Relaxed point defects in Li6CdGe3Te2Se4S4 (P1)

Each is one defect in a periodic cell, named by the atoms that it adds and removes. Nearby atoms may have rearranged, and its site needn't be the most stable one. Unless it was free, the lattice is the bulk crystal's, which may come from another functional.

S in place of one Li atom (Cd3Ge9Li17S13Se12Te6, charge -3), loosely relaxed in r2SCAN:
60
Lattice="-8.179 5.72 0.069 1.9452 2.8366 10.1874 8.1627 11.4169 -0.0977" pbc="T T T"
Te 2.175 7.136 -0.021
Te 2.033 12.782 -0.028
Te -6.089 7.167 0.105
S -2.524 6.837 1.386
Li -2.281 2.527 1.929
Se 4.181 9.769 1.888
Te -0.838 9.901 1.94
Te -0.286 4.342 2.041
Se -3.667 9.989 1.991
Li -2.205 13.799 1.974
Se -4.26 4.092 2.069
Te -0.2 15.7 2.086
Ge 2.179 3.079 2.208
Ge 1.973 14.181 2.177
Ge 1.919 8.689 2.256
Cd 4.17 11.329 4.009
Cd -3.988 5.878 4.147
Se 1.909 12.802 4.116
Se 2.021 7.126 4.184
Se -6.206 7.316 4.241
Cd -3.976 11.41 4.176
Se 6.171 13.061 4.152
Se -1.914 7.52 4.311
Li -0.155 11.256 4.338
Li 8.124 11.539 4.324
Se -1.891 13.043 4.337
Li -0.11 5.82 4.403
Ge 6.123 14.387 6.149
S -0.233 4.244 6.204
Se 4.143 9.919 6.249
Li 1.838 14.352 6.235
S -0.182 15.704 6.19
Se 4.098 15.674 6.177
Li 1.883 2.984 6.31
Li 1.909 8.532 6.275
S -0.118 9.903 6.307
Ge -1.98 14.406 6.277
Ge -1.956 8.616 6.383
Se -3.973 9.923 6.389
S 6.088 13.002 7.865
Li 4.215 6.035 8.019
Li 8.085 11.537 8.01
Li -0.039 11.625 8.039
Li 4.026 11.804 8.029
S -1.985 13.062 8.027
Li 4.023 17.524 8.002
S -2.031 7.198 8.087
Li -0.057 5.695 8.191
S 2.079 7.063 8.183
S 1.94 13.026 8.239
S 1.919 18.702 8.243
S 0.18 9.637 9.687
Ge 2.054 8.377 9.944
Li 6.311 14.02 9.992
S 0.045 15.719 10
Ge 1.87 2.856 10.059
Li -1.77 14.214 10.078
Ge 1.674 14.241 10.082
S 8.187 15.488 10.057
Li -1.97 8.337 10.157

S in place of one Li atom (Cd3Ge9Li17S13Se12Te6, charge +2, atomic moments summing to 0.6 μB), loosely relaxed in r2SCAN:
60
Lattice="-8.179 5.72 0.069 1.9452 2.8366 10.1874 8.1627 11.4169 -0.0977" pbc="T T T"
Ge -0.134 0.175 0.099
S 6.208 12.769 0.107
Se -3.961 9.795 1.844
Se 4.046 9.836 1.826
Se -4.165 4.19 1.916
Li -2.204 13.951 1.924
Li -2.041 8.142 1.959
Ge -5.961 8.596 2.008
Li -2.184 2.691 2.127
Te 0.054 4.31 2.06
Ge 2.11 8.498 2.076
Te -0.033 10.022 2.061
Ge 2.071 14.264 2.076
Te -0.096 15.798 2.178
Se -6.02 7.372 4.02
Cd 4.16 11.323 4.04
Se 2.052 12.988 4.032
Cd -3.932 5.665 4.116
Se 2.129 7.216 4.06
Cd -3.906 11.331 4.061
Se -1.75 7.126 4.213
Se -1.894 13.002 4.175
Se 6.199 13.071 4.252
Li 0.024 11.477 4.442
Li 0.196 5.641 4.533
Li 8.202 11.645 4.52
Se -3.927 9.633 6.146
Ge -1.8 8.505 6.16
S -0.089 9.871 6.188
Se 4.128 9.856 6.204
Ge -2.026 14.306 6.17
S -0.241 15.62 6.173
Se 3.98 15.649 6.237
Li 1.912 8.569 6.264
Ge 5.846 14.198 6.273
Li 1.745 14.307 6.268
S -0.445 4.177 6.674
S 1.223 2.976 6.785
Li 4.029 6.115 7.721
S -2.056 12.876 7.848
Li -4.227 6.356 7.858
S -2.011 7.174 7.913
Li 3.908 11.745 7.939
S 5.95 12.905 8.012
Li 7.722 11.165 8.111
Li -0.087 11.354 8.167
S 1.872 12.933 8.239
S 1.965 7.19 8.274
S 1.504 18.83 8.368
Li -0.042 5.879 8.552
Li -1.779 8.331 9.94
Li -1.783 13.994 9.895
Ge 1.942 8.538 9.999
Te -4.088 9.98 10.016
Te 4.147 9.959 10.04
Ge 1.86 14.231 9.99
Li 6.208 14.184 9.971
Te 3.967 15.875 9.957
S 0.123 9.739 10.159
S 0.06 15.478 10.177

S in place of one Li atom (Cd3Ge9Li17S13Se12Te6, charge +4, atomic moments summing to 0.7 μB), loosely relaxed in r2SCAN:
60
Lattice="-8.179 5.72 0.069 1.9452 2.8366 10.1874 8.1627 11.4169 -0.0977" pbc="T T T"
S -1.816 6.826 0.045
Ge 2.011 14.184 1.676
Se 4.189 9.769 1.782
Li -2.124 2.393 1.865
Se -4.122 3.921 1.869
Li -2.07 13.898 1.902
Te -0.039 15.728 1.969
Te -0.103 4.27 2.077
Ge 2.227 8.548 2.1
Ge -6.255 8.371 2.205
Se -4.215 9.838 2.249
Te 0.334 10.537 2.375
S -2.434 8.53 2.474
Se 1.781 12.386 3.451
Cd -4.401 5.38 4.012
Cd 4.332 11.143 4.049
Se 1.881 7.352 4.084
Se 6.164 12.972 4.06
Se -6.228 7.246 4.237
Li -0.201 5.91 4.297
Se -2.031 13.138 4.253
Se -2.35 7.414 4.356
Li 8.071 11.446 4.37
Cd 4.072 5.921 4.459
Li -0.221 12.014 5.351
S -0.335 4.294 6.03
Ge 6.135 14.302 6.045
Se 4.006 15.443 6.099
Ge 6.151 8.692 6.226
S -0.152 15.563 6.163
Li 1.665 2.999 6.314
Li 1.857 8.625 6.348
S -0.182 9.935 6.346
Se 4.101 9.906 6.325
Ge -2.055 8.847 6.467
Se -4.135 9.955 6.502
Li 1.799 14.348 6.699
Li -4.189 6.187 7.678
S 6.188 12.95 7.761
S -2.053 7.18 7.852
S -1.97 12.948 7.943
Li 4.102 6.239 8.042
Li 4.136 11.87 7.956
Li -0.064 5.632 8.085
Li -0.075 17.129 8.082
S 1.915 18.644 8.146
S 1.94 7.168 8.247
Li -0.086 11.33 8.409
S 1.948 12.748 8.481
Te 4.155 15.704 9.694
Li 6.448 14.024 9.811
Ge 1.911 2.799 9.917
Li -1.778 8.227 9.984
Ge 1.933 8.437 10.004
Li -1.671 13.998 10.023
Ge 1.958 14.341 9.951
S 0.149 4.067 10.067
Te 4.142 9.934 10.119
Te -4.017 9.981 10.133
S 0.143 15.507 10.119

S in place of one Li atom (Cd3Ge9Li17S13Se12Te6, charge -2, atomic moments summing to 0.6 μB), loosely relaxed in r2SCAN:
60
Lattice="-8.179 5.72 0.069 1.9452 2.8366 10.1874 8.1627 11.4169 -0.0977" pbc="T T T"
S -2.323 6.679 1.479
Se 4.096 9.833 1.869
Te -0.575 9.863 1.941
Li -2.234 2.596 1.96
Te -0.188 4.423 2.033
Se -4.067 9.779 2.017
Li -2.242 13.879 1.964
Ge 2.045 2.953 2.116
Se -4.271 4.099 2.102
Te -0.191 15.716 2.098
Ge 1.95 8.581 2.17
Ge 1.972 14.173 2.188
Cd 4.144 11.377 4.022
Se 1.873 12.828 4.135
Cd -3.973 5.888 4.173
Se 2.011 7.17 4.169
Se -6.22 7.357 4.178
Cd -4.028 11.324 4.183
Se 6.168 13.093 4.161
Se -1.923 7.562 4.319
Li 8.099 11.559 4.34
Se -1.954 13.01 4.287
Li -0.175 11.26 4.36
Li -0.114 5.888 4.469
S -0.226 4.262 6.205
Se 4.133 9.934 6.234
Ge -2.008 14.389 6.238
Li 1.83 14.372 6.244
Ge 6.122 14.415 6.159
S -0.208 15.689 6.173
Se 4.088 15.692 6.205
Li 1.854 2.991 6.327
Li 1.892 8.589 6.253
S -0.157 9.911 6.345
Ge -1.977 8.603 6.417
Se -4.005 9.901 6.428
S 6.112 13.031 7.873
Li 4.216 6.067 7.959
Li -0.033 11.648 8.04
Li 4.049 11.863 7.96
S -1.99 13.049 7.993
Li 4.023 17.553 8.005
S 2.072 7.048 8.113
S -2.032 7.217 8.143
Li 8.057 11.463 8.065
Li -0.074 5.695 8.194
S 1.955 13.031 8.232
S 1.9 18.694 8.266
S 0.243 9.634 9.726
Ge 2.135 8.393 9.835
Li 6.325 14.091 9.974
Ge 1.875 2.844 10.073
Te 4.192 9.997 10.059
Li -1.785 14.074 10.12
Ge 1.755 14.229 10.087
S 8.238 15.53 10.097
S 0.031 15.611 10.078
Te 3.999 15.679 10.139
Li -1.889 8.328 10.214
Te -4.091 9.999 10.23

S in place of one Cd atom (Cd2Ge9Li18S13Se12Te6, charge +2), loosely relaxed in r2SCAN:
60
Lattice="-8.179 5.72 0.069 1.9452 2.8366 10.1874 8.1627 11.4169 -0.0977" pbc="T T T"
S 6.244 12.586 -0.064
Se -4.117 4.1 1.943
Li -2.165 8.204 1.892
Se -4.16 9.681 1.875
Se 4.072 9.781 1.948
Li -2.162 13.867 1.914
Li -2.19 2.477 1.978
Te -0.088 9.998 2.037
Te -0.089 4.259 2.092
Ge 2.096 8.522 2.079
Ge 2.072 14.235 2.056
Te -0.1 15.703 2.066
Ge -6.126 8.461 2.152
Se 1.961 12.976 4.046
Cd 4.157 11.422 4.109
Cd -3.997 5.623 4.164
Se -6.125 7.258 4.179
Se -1.861 7.301 4.17
Se 2.026 7.273 4.169
Se 6.218 13.037 4.182
Li -0.015 11.465 4.332
S -3.892 11.578 4.31
Li 8.126 11.503 4.37
Se -2.13 12.966 4.373
Li -0.001 5.651 4.469
Ge -1.805 8.642 6.1
Se -3.956 10.19 6.065
S -0.253 15.533 6.137
S -0.094 9.983 6.157
Ge 6.134 14.322 6.198
Se 4.094 15.584 6.24
Li 1.706 2.96 6.253
S -0.277 4.258 6.31
Se 4.084 9.898 6.299
Li 1.849 14.304 6.275
Li 1.876 8.624 6.435
Ge 6.097 8.694 6.411
S -2.197 7.458 7.864
S 6.149 12.899 7.876
Li 3.99 17.549 7.859
Li 4.051 11.886 7.971
S -2.062 12.908 8.041
Li 3.979 6.208 8.086
Li -0.079 17.098 8.125
Li -0.049 11.392 8.234
S 1.923 12.909 8.229
S 1.901 18.674 8.179
Li -0.196 5.675 8.284
S 1.84 7.175 8.317
Li 6.318 13.972 9.944
Ge 9.977 14.184 9.916
Li -1.845 8.377 10.027
Ge 1.914 14.233 9.961
Te 4.108 15.706 10.025
Ge 1.858 8.497 10.062
Te -4.158 9.924 10.12
Te 4.087 9.961 10.08
Li -1.818 14.044 10.082
S 0.105 15.461 10.136
S 0.076 9.757 10.16

S in place of one Cd atom (Cd2Ge9Li18S13Se12Te6, charge +1, atomic moments summing to 0.7 μB), loosely relaxed in r2SCAN:
60
Lattice="-8.179 5.72 0.069 1.9452 2.8366 10.1874 8.1627 11.4169 -0.0977" pbc="T T T"
Li -2.201 2.478 1.949
Li -2.214 8.229 1.906
Se -4.207 9.712 1.868
Se 4.029 9.788 1.909
Se -4.142 4.097 1.959
Te -0.11 4.257 2.05
Te -0.156 10.061 2.01
Li -2.251 13.811 2
Ge -6.134 8.479 2.133
Ge 2.007 8.561 2.066
Ge 2.046 14.232 2.065
Te -0.145 15.675 2.058
Se 1.931 7.325 4.051
Cd 4.157 11.391 4.078
Se 1.973 12.969 4.053
Cd -4 5.662 4.162
Se -6.152 7.258 4.159
Se -1.884 7.318 4.195
Se 6.204 13.036 4.156
Li 8.116 11.502 4.337
Li -0.008 5.696 4.403
Li 0.042 11.396 4.395
S -3.671 11.41 4.536
Se -2.01 12.907 4.475
Li 1.736 2.948 6.235
S -0.25 4.241 6.243
Ge -1.777 8.58 6.187
S -0.054 9.925 6.233
Ge 6.137 14.337 6.165
S -0.239 15.595 6.151
Se 4.096 15.601 6.225
Li 1.919 8.571 6.317
Se 4.094 9.91 6.282
Se -3.792 10.073 6.29
Li 1.835 14.338 6.254
Ge 6.119 8.707 6.384
S -2.057 7.295 7.922
Li 4.016 11.906 7.937
S 6.126 12.934 7.857
Li -4.133 6.149 7.956
Li 8.077 11.416 8.041
Li 4.036 6.224 8.132
S -2.04 12.978 8.08
Li -0.129 5.65 8.237
Li -0.072 11.403 8.239
S 1.886 12.961 8.221
S 1.908 18.66 8.16
S 1.888 7.183 8.282
Li 6.29 13.992 9.938
Ge 9.969 14.163 9.904
Li -1.837 8.338 10.021
Ge 1.851 8.507 10.027
Te 4.044 10.01 10.035
Ge 1.838 14.282 9.958
Te 4.07 15.718 10.011
Te -4.17 9.893 10.126
Li -1.863 14.108 10.116
S 8.187 15.418 10.09
S 0.054 15.549 10.119
S 0.058 9.757 10.17

S in place of one Ge atom (Cd3Ge8Li18S13Se12Te6, charge +2), loosely relaxed in r2SCAN:
60
Lattice="-8.179 5.72 0.069 1.9452 2.8366 10.1874 8.1627 11.4169 -0.0977" pbc="T T T"
Te -6.159 7.202 0.055
Se 3.948 9.639 1.644
Li 5.555 13.581 1.818
Se -4.125 4.117 1.919
Li -2.174 13.882 1.911
Li -2.295 8.28 1.975
Ge 1.921 8.44 2.015
Se -4.376 9.776 2.037
Te -0.143 10.048 2.048
Ge 2.053 14.254 2.046
Te -0.132 15.704 2.088
Ge -6.183 8.293 2.448
Te -0.39 3.74 2.705
Cd 3.753 10.963 3.871
Se 1.975 7.217 4.004
Se 2.137 13.009 4.061
Se 6.635 13.44 4.117
Cd -3.806 5.573 4.172
Se -1.908 7.381 4.243
Cd -4.026 11.339 4.202
Se -2.003 13.028 4.205
Se -6.009 7.021 4.389
Li -0.013 11.596 4.414
Li 0.027 17.161 4.444
Li -0.047 5.821 4.609
Li 1.811 8.718 6.156
Se 4.15 9.944 6.188
S -0.188 9.997 6.151
Ge -1.999 14.328 6.195
S -0.201 15.597 6.164
Ge -1.983 8.704 6.254
Li 1.894 14.397 6.291
Ge 6.414 14.577 6.33
Se 4.289 15.616 6.298
Li 1.931 2.885 6.372
Se -4.048 9.923 6.399
S 0.046 4.402 6.477
Li 4.087 12.046 7.709
S 6.283 12.9 7.717
S -2.097 12.998 7.94
Li -4.046 6.236 7.993
Li 4.015 6.184 8.007
S -1.981 7.346 7.984
Li -0.12 11.554 7.999
S 1.935 12.954 8.216
Li -0.017 17.033 8.162
S 1.946 18.583 8.263
Li -0.133 5.784 8.427
S 1.843 7.492 8.364
Li 6.275 13.984 9.79
Te 3.954 10.015 9.932
Ge 10.015 14.15 9.941
Li -1.918 8.441 10.03
S 1.753 8.619 10.036
S 0.163 9.87 10.024
Li -1.913 14.002 10.046
Ge 1.846 14.243 9.977
Te 4.056 15.715 10.023
S 0.018 15.441 10.146
S 8.185 15.36 10.076

S in place of one Ge atom (Cd3Ge8Li18S13Se12Te6, charge +1, atomic moments summing to 0.6 μB), loosely relaxed in r2SCAN:
60
Lattice="-8.179 5.72 0.069 1.9452 2.8366 10.1874 8.1627 11.4169 -0.0977" pbc="T T T"
Se 4.101 9.843 1.8
Li 5.492 13.509 1.824
Se -4.135 4.101 1.934
Li -2.248 8.258 1.924
Ge 2.129 8.486 1.948
Li -2.185 13.886 1.912
Se -4.345 9.771 2.034
Te -0.045 9.993 2.026
Ge 2.045 14.247 2.054
Te -0.134 15.708 2.073
Ge -6.192 8.334 2.401
Te -0.429 3.748 2.599
Se 2.024 7.283 3.98
Cd 3.809 11.084 4.031
Se 2.066 13.03 4.089
Se 6.62 13.441 4.095
Cd -3.82 5.624 4.151
Se -1.904 7.399 4.232
Cd -4.043 11.363 4.192
Se -1.982 13.016 4.211
Se -6.037 7.063 4.355
Li -0.033 11.52 4.395
Li 0.018 17.165 4.438
Li -0.004 5.843 4.508
Li 1.807 8.674 6.233
S -0.196 9.972 6.179
Ge -1.993 14.308 6.215
S -0.209 15.608 6.175
Ge -2.002 8.697 6.261
Se 4.154 9.91 6.268
Li 1.882 14.403 6.312
Ge 6.397 14.6 6.282
Se 4.264 15.629 6.253
Li 1.921 2.917 6.361
S 0.025 4.435 6.413
Se -4.053 9.945 6.394
S 6.266 12.934 7.678
Li 4.11 11.977 7.868
S -2.069 12.956 7.943
Li -4.107 6.203 7.983
Li 3.963 6.259 8.027
S -2.055 7.309 7.963
Li -0.097 11.48 8.078
S 1.949 12.944 8.208
Li -0.062 17.029 8.181
S 1.909 18.594 8.247
Li -0.16 5.79 8.385
S 1.733 7.388 8.364
Li 6.29 13.955 9.792
Te 4.275 10.098 9.926
Ge 10.004 14.17 9.925
Li -1.988 8.383 10.02
S 1.617 8.556 10.03
Li -1.861 14.002 10.041
Ge 1.877 14.209 9.991
S 8.173 15.374 10.045
Te 4.068 15.716 10.024
S -0.022 9.778 10.055
Te -4.222 10.036 10.223
S 0.064 15.426 10.156

Se in place of one Li atom (Cd3Ge9Li17S12Se13Te6, charge +1), loosely relaxed in r2SCAN:
60
Lattice="-8.179 5.72 0.069 1.9452 2.8366 10.1874 8.1627 11.4169 -0.0977" pbc="T T T"
Ge -0.1 0.133 0.147
S 6.228 12.724 0.088
Se -3.992 9.774 1.811
Se 4.025 9.819 1.82
Li -2.199 13.958 1.941
Se -4.171 4.189 1.969
Te 0.037 4.302 2.011
Li -2.075 8.128 1.963
Ge -5.989 8.542 1.993
Li -2.187 2.677 2.091
Ge 2.084 8.483 2.071
Te -0.054 10.006 2.063
Ge 2.063 14.267 2.118
Te -0.114 15.765 2.224
Se 2.11 7.19 4.04
Se -6.114 7.415 4.002
Cd 4.151 11.304 4.04
Cd -4.029 5.768 4.146
Cd -3.935 11.265 4.058
Se 2.031 12.953 4.055
Se -1.793 7.165 4.242
Se -1.936 13 4.192
Se 6.179 13.047 4.215
Li -0.019 11.472 4.444
Li 0.135 5.644 4.468
Li 8.209 11.642 4.474
Li 1.922 8.549 6.243
Ge -1.821 8.564 6.2
Se -3.868 9.748 6.219
S -0.052 9.873 6.188
Se 4.123 9.852 6.213
Ge 5.864 14.23 6.222
Ge -2.018 14.314 6.187
S -0.237 15.638 6.173
Se 3.964 15.651 6.223
Li 1.747 14.312 6.271
S -0.479 4.22 6.554
Se 1.433 3.041 6.798
Li 4.079 6.1 7.742
Li -4.158 6.293 7.9
S -1.986 7.198 7.936
Li 3.927 11.767 7.929
S -2.026 12.928 7.893
S 5.972 12.924 7.964
Li 7.786 11.216 8.106
S 1.966 7.176 8.241
Li -0.096 11.358 8.157
S 1.881 12.942 8.252
Li -0.042 5.813 8.475
S 1.642 18.747 8.473
Li -1.791 14.047 9.925
Li -1.814 8.331 9.97
Ge 1.906 8.512 9.972
Te -4.092 9.979 9.984
Te 4.107 9.962 10.028
Ge 1.862 14.232 10.008
Li 6.239 14.151 9.95
Te 3.994 15.845 10.007
S 0.104 9.743 10.143
S 0.076 15.503 10.183

Se in place of one Li atom (Cd3Ge9Li17S12Se13Te6, charge +3), relaxed in r2SCAN:
60
Lattice="-8.179 5.72 0.069 1.9452 2.8366 10.1874 8.1627 11.4169 -0.0977" pbc="T T T"
Ge 1.99 14.176 1.739
Se 4.136 9.785 1.785
Li -2.124 2.423 1.885
Se -4.146 3.925 1.919
Li -2.105 13.936 1.9
Te -0.105 4.285 2.028
Te -0.056 15.743 1.985
Ge 2.186 8.526 2.105
Ge -6.218 8.451 2.205
Se -4.272 9.978 2.193
Se -2.497 8.325 2.25
Te 0.247 10.48 2.398
Se 1.746 12.375 3.476
Cd 4.302 11.18 4.042
Cd -4.314 5.463 4.059
Se 1.908 7.337 4.1
Se 6.17 12.979 4.074
Se -6.202 7.283 4.222
Se -2.025 13.169 4.241
Li -0.125 5.834 4.3
Cd 4.11 5.886 4.415
Se -2.23 7.311 4.398
Li 8.104 11.476 4.365
Li -0.263 11.974 5.337
S -0.328 4.275 6.076
Ge 6.127 14.298 6.069
Se 3.994 15.433 6.115
Ge 6.148 8.716 6.215
S -0.158 15.602 6.171
Li 1.701 3.001 6.31
Li 1.871 8.622 6.337
S -0.173 9.91 6.34
Se 4.095 9.927 6.312
Ge -2.038 8.789 6.436
Se -4.106 9.931 6.464
Li 1.77 14.358 6.706
Li -4.184 6.175 7.702
S 6.17 12.953 7.796
S -2.06 7.184 7.906
S -1.955 12.963 7.922
Li 4.146 6.172 8.024
Li 8.099 11.435 8.033
Li 4.106 11.878 7.957
Li -0.059 5.649 8.107
S 1.997 7.126 8.196
S 1.927 18.664 8.166
Li -0.104 11.31 8.371
S 1.914 12.763 8.483
Te 4.112 15.701 9.741
Li 6.429 14.056 9.828
Ge 1.933 2.823 9.941
Ge 1.973 8.422 9.941
Li -1.762 8.236 10.02
Li -1.724 14.026 9.998
Ge 1.916 14.321 9.992
S 0.152 4.076 10.091
Te 4.143 9.971 10.09
S 0.111 15.51 10.138
S 0.181 9.64 10.179
Te -3.985 9.986 10.167

Se in place of one Li atom (Cd3Ge9Li17S12Se13Te6, charge -1), loosely relaxed in r2SCAN:
60
Lattice="-8.179 5.72 0.069 1.9452 2.8366 10.1874 8.1627 11.4169 -0.0977" pbc="T T T"
Te -6.015 7.147 0.097
Se -2.993 8.32 0.929
Te -0.144 9.683 1.947
Se 4.152 9.826 1.907
Li -2.178 13.84 1.921
Li -2.28 2.512 1.951
Se -4.199 4.11 2.041
Te -0.235 4.332 2.097
Ge 2.174 8.519 2.129
Ge 1.998 14.221 2.111
Te -0.165 15.706 2.072
Se -4.505 10.031 2.229
Ge 1.896 2.782 2.278
Se 1.982 7.264 4.132
Cd 4.141 11.409 4.09
Se 1.908 12.888 4.056
Cd -3.986 5.781 4.184
Se -2.079 7.571 4.216
Se -1.965 13.006 4.241
Se 6.181 13.075 4.16
Se -6.27 7.21 4.308
Li -0.14 11.301 4.28
Li -0.203 5.931 4.446
Li 8.03 11.458 4.373
Cd -4.042 11.436 4.492
S -0.241 4.284 6.202
S -0.209 9.906 6.197
Se 4.13 9.89 6.232
Li 1.836 14.325 6.244
Ge -2.002 14.358 6.223
Ge 6.137 14.389 6.171
S -0.201 15.638 6.209
Se 4.093 15.643 6.228
Ge -2.001 8.605 6.337
Li 1.775 2.946 6.38
Li 1.835 8.619 6.36
Se -4.074 9.851 6.534
S -2.007 12.966 7.91
S 6.145 12.979 7.864
Li 4.098 11.791 7.963
Li 4.013 17.587 7.956
Li 4.164 6.082 8.062
S -2.031 7.214 8.053
Li -0.055 11.508 8.055
Li -0.073 5.705 8.224
S 1.993 12.917 8.196
Li -0.104 17.084 8.206
S 2.057 7.135 8.285
S 1.875 18.658 8.304
S 0.217 9.655 9.708
Li 6.318 14.038 9.944
Ge 2.071 8.482 10.021
Ge 1.885 14.109 10.039
Ge 1.857 2.875 10.068
Li -1.785 8.359 10.107
Te 4.292 9.927 10.105
Li -1.612 13.674 10.097
S 8.176 15.497 10.094
Te 4.055 15.671 10.087
S 0.08 15.362 10.168

Se in place of one Li atom (Cd3Ge9Li17S12Se13Te6, charge +2, atomic moments summing to 0.6 μB), loosely relaxed in r2SCAN:
60
Lattice="-8.179 5.72 0.069 1.9452 2.8366 10.1874 8.1627 11.4169 -0.0977" pbc="T T T"
S 6.241 12.74 0.046
Ge -0.091 0.158 0.099
Se 4.037 9.829 1.831
Se -4.178 4.171 1.932
Se -3.998 9.805 1.879
Li -2.227 13.931 1.924
Te 0.011 4.319 2.048
Li -2.074 8.16 1.953
Ge -5.998 8.601 2.044
Li -2.196 2.656 2.076
Ge 2.089 8.507 2.072
Te -0.051 10.013 2.067
Ge 2.055 14.251 2.103
Te -0.139 15.741 2.148
Se -6.121 7.278 3.987
Cd 4.14 11.312 4.046
Cd -3.965 5.653 4.135
Se 2.096 7.24 4.057
Cd -3.936 11.376 4.054
Se 2.036 12.975 4.062
Se -1.832 7.176 4.224
Se -1.902 13.023 4.191
Se 6.181 13.056 4.219
Li -0.002 11.473 4.446
Li 8.132 11.564 4.449
Li 0.137 5.71 4.46
Ge -1.859 8.519 6.194
Se -3.885 9.847 6.238
S -0.131 9.869 6.193
Se 4.131 9.867 6.225
Ge 5.894 14.201 6.239
Ge -2.017 14.323 6.195
S -0.229 15.633 6.188
Se 4.008 15.623 6.247
Li 1.904 8.59 6.262
Li 1.738 14.3 6.287
S -0.387 4.214 6.509
Se 1.43 2.917 6.598
Li 4.049 6.182 7.833
S -2.022 7.17 7.929
Li 3.954 11.775 7.939
S -2.026 12.912 7.884
Li -4.181 6.245 7.952
S 6.017 12.925 7.985
Li 7.796 11.193 8.123
Li -0.089 11.361 8.169
S 1.891 12.922 8.249
S 1.947 7.208 8.258
S 1.685 18.753 8.409
Li -0.04 5.844 8.476
Li -1.8 14.018 9.928
Li -1.792 8.331 9.953
Ge 1.918 8.546 9.989
Te -4.073 10.007 10.047
Te 4.122 9.97 10.045
Ge 1.853 14.215 10.002
Li 6.245 14.155 9.977
Te 3.997 15.813 10.003
S 0.102 9.751 10.158
S 0.062 15.473 10.178

Se in place of one Cd atom (Cd2Ge9Li18S12Se13Te6, charge +2), loosely relaxed in r2SCAN:
60
Lattice="-8.179 5.72 0.069 1.9452 2.8366 10.1874 8.1627 11.4169 -0.0977" pbc="T T T"
S 6.265 12.602 -0.065
Li -2.13 8.206 1.913
Se -4.158 9.692 1.881
Se 4.076 9.796 1.934
Li -2.147 13.904 1.909
Li -2.189 2.481 1.981
Se -4.119 4.098 1.953
Te -0.07 10.008 2.043
Te -0.089 4.275 2.104
Ge 2.103 8.539 2.053
Ge 2.07 14.231 2.062
Te -0.096 15.721 2.074
Ge -6.149 8.454 2.159
Cd 4.155 11.422 4.108
Se 1.965 12.974 4.052
Cd -4.006 5.616 4.174
Se -6.133 7.257 4.178
Se -1.901 7.305 4.193
Se 2 7.286 4.156
Se -3.998 11.507 4.2
Se 6.216 13.04 4.181
Se -2.079 12.988 4.324
Li -0.021 11.469 4.363
Li 8.119 11.509 4.381
Li -0.048 5.675 4.486
Ge -1.848 8.625 6.139
S -0.248 15.545 6.143
S -0.122 9.959 6.168
Se -3.998 10.087 6.151
Ge 6.142 14.324 6.199
Li 1.726 2.949 6.269
S -0.258 4.244 6.304
Se 4.082 9.895 6.286
Li 1.847 14.308 6.279
Se 4.097 15.581 6.251
Li 1.866 8.635 6.447
Ge 6.1 8.681 6.356
S -2.16 7.409 7.902
Li 4.054 11.889 7.943
S 6.153 12.905 7.879
Li 4.003 17.548 7.871
S -2.06 12.913 8.014
Li 3.987 6.205 8.057
Li -0.081 17.098 8.132
Li -0.058 11.391 8.218
S 1.922 12.909 8.236
S 1.913 18.668 8.192
Li -0.189 5.675 8.269
S 1.851 7.176 8.318
Li 6.334 13.992 9.935
Ge 9.991 14.191 9.916
Li -1.83 8.366 10.041
Li -1.803 14.063 10.04
Ge 1.914 14.239 9.963
Te 4.109 15.705 10.023
Ge 1.86 8.501 10.057
Te -4.134 9.937 10.118
Te 4.087 9.962 10.068
S 0.108 15.47 10.148
S 0.081 9.767 10.168

Se in place of one Cd atom (Cd2Ge9Li18S12Se13Te6, charge +1, atomic moments summing to 0.6 μB), loosely relaxed in r2SCAN:
60
Lattice="-8.179 5.72 0.069 1.9452 2.8366 10.1874 8.1627 11.4169 -0.0977" pbc="T T T"
Li -2.196 2.483 1.948
Li -2.201 8.22 1.926
Se -4.207 9.707 1.868
Se 4.029 9.814 1.889
Se -4.145 4.091 1.965
Ge 2.017 8.578 2.041
Te -0.152 10.063 2.01
Li -2.24 13.857 1.971
Te -0.105 4.266 2.053
Ge -6.148 8.472 2.142
Ge 2.044 14.225 2.07
Te -0.133 15.69 2.064
Se 1.946 7.34 4.033
Cd 4.15 11.398 4.075
Se 1.961 12.962 4.057
Cd -4.003 5.651 4.166
Se -6.154 7.252 4.162
Se -1.897 7.301 4.212
Se 6.202 13.038 4.152
Li 8.112 11.507 4.347
Li -0.01 5.707 4.414
Li 0.001 11.405 4.408
Se -1.999 12.98 4.427
Se -3.807 11.43 4.49
S -0.225 4.227 6.236
Ge -1.794 8.546 6.217
S -0.089 9.917 6.237
Ge 6.15 14.337 6.163
S -0.224 15.618 6.17
Se 4.106 15.595 6.231
Li 1.77 2.936 6.25
Li 1.903 8.59 6.32
Se 4.096 9.918 6.275
Li 1.838 14.341 6.255
Ge 6.131 8.721 6.368
Se -3.842 9.96 6.362
Li 4.018 11.913 7.922
S 6.13 12.936 7.857
Li -4.122 6.144 7.967
S -2.026 7.246 7.952
Li 4.043 6.204 8.093
Li 8.08 11.424 8.055
S -2.04 12.978 8.053
Li -0.101 5.633 8.233
Li -0.08 11.397 8.235
S 1.882 12.958 8.222
S 1.916 18.649 8.177
S 1.9 7.189 8.277
Li 6.298 14.012 9.923
Ge 9.986 14.166 9.91
Li -1.83 8.329 10.029
Ge 1.859 8.509 10.024
Te 4.051 10.012 10.025
Ge 1.832 14.285 9.955
Te 4.065 15.717 10.014
Te -4.156 9.904 10.132
Li -1.861 14.099 10.094
S 8.205 15.423 10.091
S 0.046 15.547 10.121
S 0.063 9.755 10.178
